Relaxed structures from a DFT study of one Zn atom on free-standing graphene with a four-atom hole (one C and its three neighbours)

They can include metastable forms and reference structures, such as a clean host or a free molecule. Learned potentials proposed many of the starting structures, and made any amorphous part.

A slab (C68Zn, net moment 1 μB), relaxed in r2SCAN+rVV10:
69
Lattice="14.7285 0 0 -7.3642 12.7552 0 0 0 14" pbc="T T F"
C 2.082 1.218 5.55
C 7.362 0.01 5.555
C 12.636 1.22 5.551
C 4.8 1.403 5.553
C 7.361 1.427 5.554
C 9.922 1.404 5.554
C 3.494 2.031 5.552
C 11.228 2.032 5.553
C -0.876 2.094 5.553
C 0.867 2.092 5.552
C 6.087 2.122 5.554
C 8.634 2.123 5.555
C -1.167 3.504 5.555
C 1.161 3.508 5.554
C 3.603 3.477 5.554
C 6.113 3.544 5.555
C 8.609 3.544 5.556
C 11.119 3.478 5.556
C -2.41 4.215 5.556
C 2.404 4.215 5.555
C 4.869 4.233 5.555
C 9.853 4.233 5.557
C -0.001 4.294 5.555
C 7.361 4.265 5.557
C -2.448 5.659 5.558
C -0.003 5.687 5.557
C 2.442 5.66 5.557
C 4.904 5.683 5.557
C 7.361 5.706 5.557
C 9.818 5.683 5.558
C -3.682 6.391 5.559
C -1.234 6.388 5.558
C 1.23 6.389 5.557
C 3.678 6.391 5.558
C 6.143 6.439 5.557
C 8.58 6.44 5.558
C -3.699 7.827 5.559
C -1.233 7.803 5.559
C 1.23 7.805 5.559
C 3.694 7.827 5.559
C 6.164 7.913 5.557
C 8.559 7.913 5.557
C -2.46 8.512 5.559
C -0.001 8.516 5.559
C 2.456 8.513 5.559
C -4.93 8.583 5.559
C 4.926 8.583 5.558
C 7.362 8.73 5.555
C -2.45 9.929 5.558
C -0.001 9.939 5.558
C 2.448 9.931 5.559
C -4.922 10.013 5.557
C 4.917 10.013 5.557
C 7.36 10.359 5.552
C -3.657 10.626 5.557
C -1.228 10.646 5.557
C 1.224 10.647 5.558
C 3.655 10.626 5.558
C -5.997 10.978 5.554
C 5.997 10.974 5.554
C -3.759 12.028 5.555
C 3.756 12.031 5.556
C -1.254 12.062 5.556
C 1.249 12.063 5.557
C -5.133 12.476 5.553
C 5.122 12.485 5.554
C -2.525 12.75 5.554
C 2.518 12.751 5.556
Zn 7.334 12.741 8.45

A slab (C68Zn, net moment 1 μB), relaxed in r2SCAN+rVV10:
69
Lattice="14.7285 0 0 -7.3642 12.7552 0 0 0 14" pbc="T T F"
C 6.088 2.109 5.549
C 8.635 2.11 5.55
C 6.114 3.531 5.545
C 8.61 3.532 5.545
C 4.87 4.22 5.548
C 7.362 4.252 5.543
C 7.362 5.693 5.545
C 6.144 6.426 5.549
C 8.581 6.427 5.55
C 2.084 1.206 5.553
C 12.636 1.207 5.554
C 4.801 1.39 5.554
C 7.363 1.415 5.554
C 9.923 1.391 5.554
C 3.495 2.018 5.551
C 11.229 2.019 5.553
C -0.876 2.081 5.559
C 0.869 2.079 5.558
C -1.166 3.492 5.566
C 1.162 3.495 5.564
C 3.604 3.465 5.552
C 11.12 3.465 5.555
C -2.409 4.203 5.565
C 2.405 4.202 5.562
C 9.854 4.22 5.55
C 0 4.281 5.572
C -2.447 5.646 5.572
C 2.444 5.647 5.569
C -0.001 5.674 5.58
C 4.905 5.67 5.552
C 9.82 5.67 5.555
C -3.681 6.378 5.567
C -1.233 6.376 5.582
C 1.231 6.376 5.58
C 3.679 6.378 5.564
C -3.698 7.814 5.573
C -1.232 7.791 5.588
C 1.231 7.792 5.586
C 3.695 7.814 5.569
C 6.165 7.9 5.553
C 8.56 7.9 5.554
C -2.458 8.5 5.583
C 0 8.503 5.59
C 2.457 8.5 5.58
C -4.929 8.57 5.565
C 4.927 8.57 5.562
C 7.363 8.718 5.552
C -2.449 9.916 5.582
C 0 9.926 5.587
C 2.449 9.918 5.579
C -4.921 10 5.567
C 4.918 10 5.564
C 7.361 10.346 5.553
C -3.656 10.613 5.574
C -1.227 10.633 5.583
C 1.225 10.634 5.581
C 3.656 10.613 5.571
C -5.996 10.965 5.559
C 5.997 10.961 5.557
C -3.757 12.015 5.567
C -1.253 12.049 5.572
C 1.25 12.05 5.571
C 3.756 12.018 5.565
C -5.13 12.464 5.559
C 5.123 12.472 5.558
C -2.523 12.737 5.565
C 2.519 12.738 5.564
C -0.001 12.752 5.566
Zn 0.013 0.006 8.457

A slab (C68Zn), relaxed in r2SCAN+rVV10:
69
Lattice="14.7285 0 0 -7.3642 12.7552 0 0 0 14" pbc="T T F"
C 1.284 2.025 6.536
C 2.43 1.259 6.763
C 1.226 3.439 6.752
C 3.674 3.486 6.833
C 2.451 4.197 6.804
Zn -0.096 0.731 6.878
C 4.914 1.387 6.94
C 3.671 2.041 6.87
C 6.133 3.551 6.944
C 4.902 4.245 6.885
C 2.464 5.631 6.858
C 4.922 5.69 6.891
C 1.231 6.323 6.895
C 3.691 6.379 6.876
C 6.149 6.449 6.933
C 1.234 7.748 6.918
C 3.7 7.812 6.893
C 6.17 7.915 6.938
C 2.455 8.478 6.904
C 4.925 8.574 6.918
C 2.448 9.897 6.93
C 3.647 10.615 6.949
C -5.966 10.931 6.93
C -4.95 12.52 6.857
C 7.354 1.414 6.989
C 6.131 2.124 6.961
C 8.569 2.135 7.022
C 8.573 3.56 7.035
C -0.002 4.16 6.974
C 7.353 4.284 6.985
C 0.004 5.589 6.968
C 7.36 5.723 6.977
C -1.221 6.325 7.04
C 8.576 6.454 7.013
C -1.212 7.745 7.015
C -3.685 7.815 7.043
C 8.576 7.91 6.998
C -2.432 8.469 7.031
C 0.012 8.46 6.968
C -4.906 8.576 7.018
C 7.381 8.706 6.966
C -2.413 9.881 7.017
C 0.015 9.887 6.974
C -4.878 10.004 6.988
C 4.918 10.01 6.956
C 7.406 10.301 6.97
C -3.606 10.59 7.005
C -1.199 10.602 6.997
C 1.225 10.61 6.957
C 6.065 10.848 7.019
C -3.663 11.987 6.963
C -1.219 12.023 6.985
C 1.22 12.032 6.983
C 3.67 12.024 7.013
C -2.447 12.73 6.967
C -0.003 12.746 6.986
C 2.437 12.751 7.016
C 9.788 1.408 7.056
C 11.01 2.092 7.146
C 9.801 4.268 7.087
C -2.468 5.647 7.086
C 9.799 5.702 7.061
C 11.037 6.389 7.066
C 4.893 12.648 7.149
C -1.25 3.471 7.211
C 11.026 3.524 7.154
C 12.256 4.225 7.157
C 12.242 1.344 7.268
C 13.411 2.087 7.464
